Relaxed structures from a DFT study of these cases:
- N on O's site near the interface of amorphous HfO2 on amorphous InGaZn4O7
- N on O's site with added H near the interface of amorphous HfO2 on amorphous InGaZn4O7

They can include metastable forms and reference structures, such as a clean host or a free molecule. Learned potentials proposed many of the starting structures, and made any amorphous part.

A periodic cell (Ga11HHf40In11NO156Zn44), relaxed in r2SCAN:
264
Lattice="11 0 0 0 11 0 0 0 26.5684" pbc="T T T"
O 4.386 8.608 0.145
O 10.944 7.11 0.553
O 2.945 6.472 0.666
In 1.473 2.505 0.84
O 6.778 8.966 0.906
O 9.717 9.494 0.866
Zn 7.341 7.106 1.111
Zn 0.159 10.777 1.055
O 6.18 5.546 1.316
Zn 5.913 1.782 1.409
O 1.284 4.468 1.465
Zn 2.855 8.362 1.451
O 1.859 9.959 1.509
O 5.169 10.972 1.519
In 7.993 10.51 1.578
O 10.866 1.568 2.02
Zn 4.436 6.029 1.962
Zn 3.331 0.055 2.154
Zn 10.175 7.938 2.171
O 7.812 1.44 2.314
O 2.638 1.858 2.466
Zn 5.543 9.146 2.498
O 5.421 3.229 2.568
O 8.916 4.131 2.656
Zn 6.939 4.36 2.686
Ga 9.311 2.366 2.76
O 8.434 7.268 2.774
O 4.247 7.808 2.875
Zn 1.498 5.199 3.186
O 3.47 5.426 3.603
O 0.138 6.529 3.636
O 7.055 9.961 3.568
Zn 0.999 1.846 3.702
In 3.755 3.217 3.719
O 10.263 9.198 3.902
O 4.014 10.601 4.011
In 9.059 5.723 4.097
Zn 5.818 0.255 4.372
O 1.737 3.537 4.409
Zn 8.22 8.708 4.447
O 9.977 1.897 4.505
O 7.117 4.885 4.608
Ga 3.631 7.058 4.598
O 2.206 8.377 4.56
Ga 0.418 7.983 4.747
Zn 10.137 10.962 4.719
O 5.053 2.077 5.024
O 1.287 0.313 5.085
Ga 2.758 10.049 5.16
Zn 6.395 3.371 5.471
O 8.288 7.216 5.655
O 5.063 7.387 5.712
Zn 1.062 4.739 5.837
O 10.069 4.988 5.831
Zn 9.584 3.098 6.071
Zn 6.556 6.155 6.078
O 8.893 10.415 6.103
O 2.399 6.129 6.233
O 6.038 10.858 6.377
Ga 1.203 1.388 6.617
O 0.109 7.964 6.556
Zn 4.697 1.305 6.75
O 7.809 2.445 6.742
Zn 5.398 8.998 6.726
O 0.505 3.046 6.883
O 5.393 4.534 6.853
O 3.323 9.499 6.873
Ga 7.705 0.525 6.973
In 9.48 6.613 7.311
Zn 10.223 9.602 7.347
O 2.866 1.137 7.388
Zn 3.768 5.367 7.417
Zn 2.002 7.72 7.528
O 0.045 0.395 7.663
O 7.665 5.546 7.952
O 6.367 8.36 8.338
In 6.611 3.682 8.41
Ga 2.702 10.49 8.442
O 5.276 2.04 8.453
Zn 0.835 4.054 8.562
O 10.704 5.585 8.679
O 9.397 8.445 8.721
O 7.728 0.313 8.788
O 2.731 4.167 8.809
O 3.497 6.935 8.811
O 1.408 9.202 8.767
Zn 3.385 2.387 9.21
Ga 0.28 0.883 9.414
Zn 4.661 8.369 9.433
H 9.871 2.898 9.466
In 6.81 6.487 9.607
O 4.181 10.253 9.598
Zn 5.655 0.654 9.743
O 10.789 2.669 9.67
O 2.057 0.866 9.836
In 7.691 9.382 9.787
O 5.423 4.905 10.009
In 10.917 8.958 10.282
O 7.462 3.158 10.395
In 3.375 5.535 10.412
O 10.13 10.939 10.402
Zn 8.164 1.329 10.54
Ga 10.392 5.857 10.467
O 8.486 6.196 10.853
O 0.62 7.159 10.941
O 6.042 8.003 10.851
O 4.256 1.982 10.972
O 6.852 10.965 11.122
Zn 5.63 3.394 11.374
O 8.943 8.908 11.49
In 3.321 10.937 11.537
Zn 8.525 4.331 11.689
N 10.482 4.532 11.739
O 2.523 4.45 11.941
O 1.577 9.783 11.911
Zn 10.804 2.708 11.95
O 3.707 6.896 12.096
Zn 2.031 7.917 12.151
O 9.101 1.585 12.32
Zn 9.453 10.633 12.268
Zn 2.835 2.589 12.384
Zn 8.324 7.386 12.524
Ga 5.17 7.936 12.576
O 4.703 9.724 12.616
O 1.067 1.762 12.983
Zn 6.364 10.769 12.985
O 5.17 3.979 13.179
Zn 0.306 5.521 13.159
O 3.734 0.959 13.426
O 6.563 7.027 13.415
O 8.156 4.105 13.612
Zn 3.441 5.096 13.564
Zn 1.048 10.848 13.696
O 6.553 1.595 13.804
O 1.352 7.091 13.768
Ga 8.272 2.276 13.888
O 9.54 6.664 13.918
O 10.21 9.968 13.899
Zn 6.469 5.096 13.99
O 7.163 9.575 14.307
O 2.958 3.202 14.407
Zn 10.735 8.136 14.378
Zn 4.074 10.256 14.616
Hf 4.817 2.246 14.684
O 10.891 4.233 14.747
O 4.518 8.195 14.739
O 2.177 9.711 14.872
Hf 1.149 2.686 15.003
O 9.306 1.518 15.209
Hf 9.245 5.247 15.397
O 3.108 5.743 15.403
Hf 2.571 7.698 15.406
Hf 8.739 10.321 15.395
Hf 6.501 7.845 15.541
O 0.991 0.855 15.626
O 7.237 5.894 15.639
O 4.754 0.667 16.008
O 5.106 3.756 16.051
O 8.47 8.337 16.134
O 0.645 7.903 16.171
O 8.171 3.753 16.271
O 7.522 0.451 16.561
O 10.262 9.98 16.624
O 1.843 3.304 16.829
Hf 1.318 10.269 16.883
O 5.341 6.544 17.032
O 5.869 9.084 17.032
Hf 3.385 4.639 17.102
Hf 8.716 2.055 17.25
O 9.789 6.017 17.171
O 2.896 8.763 17.176
Hf 6.578 4.707 17.405
Hf 10.102 8.023 17.489
Hf 5.826 0.057 17.675
O 1.943 0.685 18.106
O 10.233 3.498 18.091
Hf 4.443 7.905 18.203
O 10.143 1.01 18.303
O 2.943 6.212 18.311
O 7.225 2.849 18.359
Hf 0.898 2.294 18.526
O 4.859 4.255 18.509
O 0.336 9.379 18.654
O 7.654 5.805 18.772
O 8.745 8.652 18.932
O 7.474 0.272 19.02
O 4.702 9.867 18.972
O 5.066 1.475 19.214
Hf 9.541 5.095 19.208
O 2.286 3.78 19.254
O 0.27 6.837 19.338
Hf 9.341 10.593 19.582
O 5.614 7.406 19.84
Hf 4.162 3.212 20.096
Hf 1.825 5.655 20.093
Hf 7.185 1.971 20.334
Hf 7.639 7.67 20.3
O 8.625 3.627 20.403
Hf 1.053 8.751 20.389
O 0.609 1.976 20.526
O 2.744 7.555 20.612
O 2.375 10.294 20.576
Hf 4.333 10.952 20.566
O 10.926 4.658 20.751
O 8.966 1.109 20.858
O 8.964 6.392 20.95
O 5.874 3.399 21.118
O 10.857 10.324 21.062
O 3.313 1.651 21.196
O 3.561 4.994 21.201
O 8.325 9.503 21.297
O 6.139 0.501 21.442
Hf 9.997 2.727 21.578
Hf 4.669 7.354 21.676
Hf 1.564 0.7 21.849
O 4.692 9.422 21.896
O 10.937 7.969 22.077
O 6.691 7.961 22.167
O 1.39 5.928 22.321
Hf 10.201 5.881 22.481
O 7.832 2.512 22.679
O 5.724 5.864 22.657
Hf 6.575 10.016 22.719
Hf 9.864 9.852 22.855
O 10.82 1.135 22.957
O 1.713 3.24 22.953
Hf 6.524 4.05 22.979
O 1.627 9.706 23.015
Hf 2.938 4.662 23.148
O 10.283 3.924 23.214
O 8.26 5.47 23.447
O 3.552 7.279 23.372
Hf 1.522 7.697 23.474
O 4.607 3.464 23.632
O 8.262 10.867 23.572
O 2.349 0.981 23.79
O 8.819 8.249 23.788
Hf 7.091 7.057 24.102
O 5.708 0.578 24.242
Hf 0.522 2.458 24.491
O 10.944 6.703 24.488
O 6.037 8.872 24.511
Hf 7.744 1.497 24.655
O 10.765 9.659 24.74
Hf 4.049 1.868 24.854
Zn 9.121 4.132 24.911
O 2.448 5.668 24.864
O 7.164 3.565 24.98
Hf 1.826 10.419 25.008
O 9.529 2.083 25.118
O 5.581 6.101 25.266
O 2.129 8.4 25.298
Hf 3.899 7.156 25.479
O 2.382 2.908 25.577
Hf 9.835 8.085 25.647
O 10.969 4.098 25.744
O 3.647 0.013 25.775
O 8.178 6.98 25.914
O 0.806 0.871 26.054
Hf 5.549 10.175 26.064
O 7.267 0.395 26.328
Zn 5.892 4.39 26.275
O 5.086 2.597 26.381
Hf 1.078 5.636 26.401

A periodic cell (Ga11HHf40In11NO156Zn44), relaxed in r2SCAN:
264
Lattice="11 0 0 0 11 0 0 0 26.5684" pbc="T T T"
O 4.374 8.61 0.146
O 10.935 7.104 0.546
O 2.938 6.471 0.668
In 1.465 2.497 0.85
O 6.771 8.963 0.903
O 9.712 9.487 0.861
Zn 7.333 7.102 1.109
Zn 0.158 10.768 1.062
O 6.176 5.539 1.317
Zn 5.91 1.778 1.407
O 1.278 4.462 1.478
Zn 2.852 8.357 1.461
O 1.851 9.95 1.535
O 5.16 10.969 1.522
In 7.989 10.506 1.573
O 10.862 1.559 2.027
Zn 4.429 6.017 1.958
Zn 3.324 0.051 2.164
Zn 10.168 7.924 2.164
O 7.807 1.431 2.318
O 2.632 1.853 2.476
Zn 5.539 9.141 2.498
O 5.419 3.22 2.571
O 8.911 4.121 2.66
Zn 6.934 4.356 2.693
Ga 9.306 2.357 2.769
O 8.429 7.251 2.775
O 4.249 7.797 2.875
Zn 1.49 5.178 3.211
O 3.471 5.412 3.6
O 0.13 6.519 3.632
O 7.056 9.951 3.567
Zn 0.994 1.846 3.717
In 3.756 3.207 3.727
O 10.259 9.189 3.89
O 4.014 10.588 4.018
In 9.066 5.702 4.105
Zn 5.817 0.252 4.367
O 1.743 3.529 4.433
Zn 8.214 8.674 4.416
O 9.978 1.889 4.509
O 7.114 4.882 4.614
Ga 3.642 7.038 4.597
O 2.209 8.355 4.562
Ga 0.415 7.977 4.735
Zn 10.145 10.952 4.707
O 5.057 2.072 5.034
O 1.29 0.298 5.085
Ga 2.756 10.031 5.16
Zn 6.393 3.373 5.489
O 8.306 7.206 5.657
O 5.077 7.383 5.702
O 10.086 4.966 5.842
Zn 1.079 4.697 5.901
Zn 9.595 3.074 6.104
Zn 6.564 6.147 6.091
O 8.92 10.429 6.111
O 2.426 6.104 6.234
O 6.035 10.841 6.367
O 0.124 7.97 6.547
Ga 1.226 1.351 6.635
O 7.804 2.432 6.736
Zn 5.406 8.986 6.723
Zn 4.715 1.301 6.766
O 0.501 2.995 6.905
O 5.41 4.532 6.889
O 3.292 9.462 6.881
Ga 7.701 0.515 6.954
In 9.516 6.595 7.299
Zn 10.216 9.59 7.348
O 2.894 1.111 7.397
Zn 3.745 5.301 7.454
Zn 2.052 7.718 7.452
O 0.178 0.284 7.718
O 7.713 5.522 7.95
O 6.378 8.333 8.327
In 6.652 3.656 8.428
O 5.297 2.024 8.478
Ga 2.686 10.456 8.47
Zn 0.734 3.897 8.693
O 10.816 5.63 8.659
O 9.437 8.44 8.746
O 7.707 0.282 8.763
O 2.695 4.129 8.828
O 3.494 6.896 8.858
O 1.497 9.066 8.86
Zn 3.392 2.351 9.205
Ga 0.275 0.979 9.434
Zn 4.669 8.35 9.436
In 6.815 6.482 9.571
O 4.227 10.244 9.585
Zn 5.755 0.602 9.709
O 2.076 0.783 9.841
O 10.724 2.645 9.769
In 7.732 9.363 9.802
H 1.288 7.098 9.906
O 5.466 4.891 10.017
In 10.941 9.061 10.313
Zn 8.335 1.377 10.436
O 7.438 3.134 10.431
In 3.447 5.452 10.429
Ga 10.327 5.771 10.406
O 10.093 10.979 10.385
O 0.785 7.116 10.743
O 8.49 6.186 10.822
O 6.112 8.022 10.84
O 4.221 2.005 10.995
O 6.971 10.976 11.128
Zn 5.663 3.336 11.396
O 9.055 8.867 11.5
In 3.337 10.96 11.515
Zn 8.543 4.276 11.686
Zn 10.847 2.725 11.778
N 10.49 4.593 11.781
O 1.557 9.773 11.885
O 2.512 4.48 11.976
O 3.759 6.916 12.056
Zn 2.165 7.991 12.195
O 9.118 1.623 12.327
Zn 9.389 10.669 12.265
Zn 2.817 2.601 12.384
Zn 8.347 7.355 12.514
Ga 5.218 7.955 12.549
O 4.718 9.734 12.58
O 1.05 1.8 12.967
Zn 6.374 10.8 12.963
O 5.171 3.985 13.181
Zn 0.323 5.529 13.202
O 3.731 0.945 13.434
O 6.584 7.039 13.408
O 8.162 4.124 13.621
Zn 3.456 5.081 13.589
O 1.344 7.14 13.708
Zn 1.023 10.892 13.692
O 6.554 1.613 13.807
Ga 8.286 2.289 13.876
O 9.544 6.689 13.938
O 10.192 10.006 13.888
Zn 6.473 5.104 13.983
O 7.155 9.595 14.3
O 2.954 3.196 14.411
Zn 10.729 8.178 14.366
Zn 4.066 10.262 14.604
Hf 4.813 2.246 14.689
O 4.51 8.214 14.726
O 10.896 4.271 14.772
O 2.156 9.717 14.844
Hf 1.13 2.696 14.98
O 9.3 1.542 15.223
Hf 9.234 5.265 15.405
O 3.08 5.757 15.395
Hf 2.558 7.714 15.401
Hf 8.729 10.339 15.394
Hf 6.493 7.863 15.537
O 0.988 0.868 15.615
O 7.222 5.912 15.64
O 4.746 0.675 16.014
O 5.088 3.766 16.05
O 8.456 8.359 16.137
O 0.633 7.882 16.151
O 8.157 3.775 16.282
O 7.514 0.46 16.567
O 10.27 9.982 16.602
O 1.824 3.314 16.82
Hf 1.316 10.288 16.878
O 5.321 6.555 17.025
O 5.858 9.092 17.033
Hf 3.364 4.646 17.1
O 9.768 6.032 17.185
O 2.887 8.779 17.157
Hf 8.703 2.073 17.25
Hf 6.559 4.72 17.404
Hf 10.098 8.037 17.483
Hf 5.815 0.065 17.678
O 1.934 0.702 18.099
O 10.216 3.508 18.096
Hf 4.428 7.912 18.2
O 10.13 1.015 18.296
O 2.926 6.225 18.305
O 7.207 2.858 18.361
Hf 0.884 2.309 18.519
O 4.839 4.264 18.506
O 0.339 9.388 18.639
O 7.632 5.817 18.776
O 8.742 8.661 18.932
O 7.457 0.277 19.027
O 4.683 9.876 18.969
O 5.052 1.483 19.215
O 2.272 3.792 19.246
Hf 9.52 5.106 19.211
O 0.263 6.854 19.34
Hf 9.326 10.606 19.58
O 5.598 7.417 19.835
Hf 4.148 3.221 20.094
Hf 1.81 5.665 20.092
Hf 7.169 1.98 20.336
Hf 7.626 7.68 20.295
O 8.608 3.638 20.407
Hf 1.039 8.758 20.383
O 0.596 1.987 20.522
O 2.732 7.566 20.608
O 2.36 10.304 20.569
Hf 4.318 10.96 20.565
O 10.912 4.669 20.748
O 8.953 1.12 20.855
O 8.951 6.404 20.948
O 5.857 3.407 21.118
O 10.843 10.331 21.056
O 3.298 1.66 21.195
O 3.548 5.003 21.196
O 8.309 9.512 21.295
O 6.124 0.509 21.443
Hf 9.986 2.736 21.576
Hf 4.657 7.362 21.674
Hf 1.55 0.707 21.844
O 4.677 9.429 21.896
O 10.922 7.978 22.074
O 6.677 7.968 22.163
O 1.377 5.937 22.317
Hf 10.188 5.889 22.481
O 7.816 2.515 22.679
O 5.71 5.87 22.656
Hf 6.56 10.023 22.719
Hf 9.849 9.855 22.85
O 10.809 1.143 22.953
O 1.704 3.255 22.962
Hf 6.512 4.056 22.979
O 1.619 9.713 23.007
Hf 2.93 4.677 23.147
O 10.27 3.931 23.213
O 8.245 5.474 23.442
O 3.536 7.273 23.368
Hf 1.507 7.704 23.47
O 4.595 3.471 23.636
O 8.249 10.871 23.571
O 2.336 0.99 23.786
O 8.804 8.253 23.785
Hf 7.077 7.062 24.1
O 5.695 0.582 24.243
Hf 0.513 2.463 24.492
O 10.931 6.706 24.479
O 6.021 8.876 24.51
Hf 7.732 1.501 24.655
O 10.757 9.657 24.731
Hf 4.037 1.874 24.855
Zn 9.111 4.135 24.91
O 2.436 5.668 24.87
O 7.156 3.57 24.98
Hf 1.816 10.424 24.999
O 9.519 2.084 25.115
O 5.569 6.105 25.266
O 2.121 8.406 25.293
Hf 3.885 7.159 25.479
O 2.37 2.905 25.588
Hf 9.825 8.084 25.641
O 10.956 4.099 25.746
O 3.634 0.016 25.774
O 8.168 6.979 25.91
O 0.795 0.865 26.056
Hf 5.536 10.177 26.065
O 7.254 0.398 26.329
Zn 5.884 4.391 26.275
O 5.079 2.597 26.381
Hf 1.073 5.626 26.412

A periodic cell (Ga11HHf40In11NO156Zn44), relaxed in r2SCAN:
264
Lattice="11 0 0 0 11 0 0 0 26.5684" pbc="T T T"
O 4.383 8.618 0.145
O 10.945 7.11 0.549
O 2.951 6.472 0.665
In 1.47 2.503 0.853
O 6.778 8.965 0.902
O 9.719 9.491 0.863
Zn 7.348 7.106 1.114
Zn 0.161 10.774 1.058
O 6.185 5.546 1.314
Zn 5.916 1.788 1.413
O 1.287 4.468 1.48
Zn 2.862 8.361 1.463
O 1.865 9.96 1.498
O 5.175 10.976 1.519
In 7.995 10.508 1.578
O 10.868 1.56 2.027
Zn 4.438 6.016 1.964
Zn 3.334 0.055 2.154
Zn 10.178 7.928 2.174
O 7.812 1.435 2.317
O 2.638 1.855 2.476
Zn 5.548 9.138 2.501
O 5.419 3.235 2.566
O 8.921 4.122 2.663
Zn 6.944 4.361 2.688
Ga 9.313 2.357 2.773
O 8.438 7.254 2.779
O 4.252 7.798 2.872
Zn 1.494 5.175 3.218
O 3.474 5.414 3.605
O 0.137 6.514 3.64
O 7.065 9.947 3.566
Zn 1.003 1.841 3.719
In 3.76 3.209 3.729
O 10.277 9.179 3.896
O 4.018 10.587 4.002
In 9.071 5.707 4.11
Zn 5.821 0.245 4.363
O 1.745 3.524 4.439
Zn 8.229 8.689 4.448
O 9.984 1.882 4.511
O 7.122 4.88 4.609
Ga 3.64 7.044 4.602
O 2.215 8.361 4.559
Zn 10.163 10.944 4.711
Ga 0.428 7.965 4.751
O 5.06 2.066 5.023
O 1.295 0.296 5.091
Ga 2.769 10.034 5.161
Zn 6.401 3.363 5.469
O 8.303 7.197 5.666
O 5.083 7.384 5.694
O 10.083 4.965 5.85
Zn 1.078 4.694 5.909
Zn 9.597 3.073 6.101
Zn 6.563 6.149 6.08
O 8.921 10.397 6.095
O 2.414 6.105 6.236
O 6.051 10.842 6.36
Ga 1.213 1.355 6.639
O 0.122 7.949 6.559
O 7.808 2.426 6.723
Zn 5.41 8.986 6.724
Zn 4.715 1.289 6.755
Ga 7.719 0.508 6.939
O 0.492 3.002 6.918
O 5.418 4.529 6.865
O 3.346 9.492 6.866
In 9.511 6.584 7.316
O 2.888 1.127 7.386
Zn 3.751 5.292 7.421
Zn 10.23 9.58 7.354
Zn 2.021 7.67 7.534
O 0.117 0.323 7.708
O 7.705 5.521 7.988
O 6.399 8.329 8.329
In 6.649 3.654 8.406
Ga 2.716 10.465 8.445
O 5.293 2.028 8.459
O 7.75 0.278 8.746
Zn 0.692 3.897 8.704
O 10.755 5.599 8.712
O 9.431 8.411 8.739
O 2.671 4.133 8.806
O 3.543 6.897 8.8
O 1.491 9.116 8.798
Zn 3.378 2.366 9.2
Ga 0.285 0.949 9.441
Zn 4.686 8.349 9.409
In 6.832 6.452 9.623
O 4.234 10.233 9.577
Zn 5.705 0.641 9.737
O 2.09 0.789 9.829
O 10.733 2.617 9.826
In 7.714 9.363 9.767
O 5.448 4.875 10.016
In 10.978 8.996 10.28
Zn 8.3 1.333 10.399
O 7.454 3.116 10.4
In 3.409 5.499 10.376
O 10.141 10.922 10.409
Ga 10.367 5.95 10.459
O 6.06 7.964 10.846
O 8.515 6.092 10.919
O 4.255 1.968 10.973
O 0.593 7.194 11.01
O 6.929 10.972 11.1
Zn 5.646 3.349 11.376
H 0.699 4.379 11.468
O 8.939 8.858 11.476
In 3.348 10.922 11.506
Zn 8.591 4.216 11.6
Zn 10.699 2.545 11.821
N 10.72 4.577 11.751
O 2.521 4.417 11.886
O 1.604 9.782 11.925
O 3.716 6.857 12.108
Zn 2.061 7.916 12.16
Zn 9.374 10.599 12.244
O 9.049 1.565 12.323
Zn 2.821 2.557 12.368
Zn 8.321 7.391 12.552
Ga 5.174 7.926 12.562
O 4.73 9.719 12.592
O 1.033 1.799 12.971
Zn 6.385 10.784 12.95
O 5.179 3.985 13.174
Zn 0.246 5.624 13.305
O 3.718 0.943 13.426
O 6.567 7.031 13.416
O 8.229 4.112 13.523
Zn 3.444 5.096 13.53
Zn 1.053 10.861 13.676
O 6.542 1.61 13.809
O 1.361 7.154 13.796
Ga 8.263 2.287 13.892
Zn 6.518 5.09 13.932
O 9.559 6.677 13.942
O 10.197 9.995 13.877
O 7.167 9.585 14.288
O 2.942 3.211 14.376
Zn 10.744 8.195 14.408
Zn 4.068 10.258 14.599
Hf 4.799 2.25 14.677
O 4.516 8.211 14.735
O 10.878 4.265 14.784
O 2.167 9.718 14.886
Hf 1.126 2.695 14.97
O 9.307 1.53 15.208
Hf 9.231 5.262 15.446
O 3.098 5.746 15.382
Hf 2.58 7.708 15.435
Hf 8.734 10.332 15.381
Hf 6.492 7.851 15.54
O 0.994 0.87 15.613
O 7.226 5.888 15.618
O 4.745 0.677 16.006
O 5.077 3.753 16.051
O 8.467 8.342 16.123
O 8.146 3.741 16.231
O 0.649 7.893 16.196
O 7.511 0.459 16.542
O 10.269 9.982 16.595
O 1.825 3.314 16.807
Hf 1.32 10.296 16.883
O 5.342 6.57 17.018
O 5.867 9.1 17.026
Hf 3.363 4.641 17.084
Hf 8.701 2.054 17.249
O 9.777 6.035 17.201
O 2.896 8.796 17.194
Hf 6.553 4.71 17.395
Hf 10.101 8.049 17.497
Hf 5.82 0.072 17.666
O 1.944 0.716 18.099
O 10.208 3.51 18.079
Hf 4.444 7.922 18.208
O 10.144 1.02 18.285
O 2.936 6.231 18.283
O 7.219 2.877 18.35
Hf 0.888 2.318 18.513
O 4.843 4.275 18.499
O 0.309 9.425 18.66
O 7.63 5.8 18.76
O 8.727 8.678 18.923
O 7.488 0.312 18.997
O 4.715 9.882 18.975
O 5.066 1.492 19.209
O 2.278 3.802 19.233
Hf 9.507 5.094 19.215
O 0.292 6.894 19.347
Hf 9.349 10.611 19.58
O 5.617 7.423 19.839
Hf 4.155 3.23 20.089
Hf 1.826 5.68 20.078
Hf 7.179 1.986 20.333
Hf 7.636 7.701 20.305
O 8.614 3.638 20.406
Hf 1.05 8.764 20.383
O 0.606 1.996 20.518
O 2.758 7.576 20.59
O 2.374 10.313 20.564
Hf 4.33 10.971 20.562
O 10.92 4.68 20.736
O 8.965 1.127 20.852
O 8.962 6.413 20.934
O 5.866 3.416 21.111
O 10.858 10.342 21.066
O 3.309 1.67 21.192
O 3.555 5.009 21.186
O 8.326 9.521 21.291
O 6.14 0.514 21.433
Hf 9.999 2.738 21.579
Hf 4.667 7.379 21.675
Hf 1.562 0.712 21.843
O 4.685 9.444 21.9
O 10.931 7.991 22.075
O 6.687 7.985 22.169
O 1.389 5.952 22.307
Hf 10.201 5.899 22.472
O 5.719 5.881 22.648
O 7.824 2.525 22.673
Hf 6.565 10.04 22.729
Hf 9.859 9.866 22.855
O 10.821 1.158 22.95
O 1.718 3.269 22.967
Hf 6.522 4.068 22.973
O 1.638 9.721 23.01
Hf 2.944 4.693 23.142
O 10.282 3.944 23.207
O 8.256 5.489 23.431
O 3.543 7.279 23.365
Hf 1.514 7.714 23.475
O 4.606 3.483 23.633
O 8.261 10.886 23.567
O 2.342 1 23.788
O 8.81 8.269 23.791
Hf 7.088 7.071 24.102
O 5.708 0.586 24.233
Hf 0.528 2.471 24.494
O 10.937 6.714 24.476
O 6.029 8.882 24.511
Hf 7.742 1.513 24.658
O 10.771 9.662 24.731
Hf 4.047 1.886 24.854
Zn 9.125 4.148 24.904
O 2.442 5.677 24.866
O 7.171 3.585 24.973
Hf 1.83 10.431 25.007
O 9.53 2.096 25.108
O 5.579 6.111 25.26
O 2.132 8.412 25.295
Hf 3.895 7.166 25.48
O 2.386 2.911 25.595
Hf 9.835 8.091 25.645
O 10.97 4.106 25.743
O 3.65 0.027 25.77
O 8.179 6.982 25.91
O 0.803 0.876 26.052
Hf 5.548 10.183 26.068
O 7.271 0.398 26.323
Zn 5.899 4.4 26.272
O 5.104 2.6 26.373
Hf 1.085 5.633 26.415
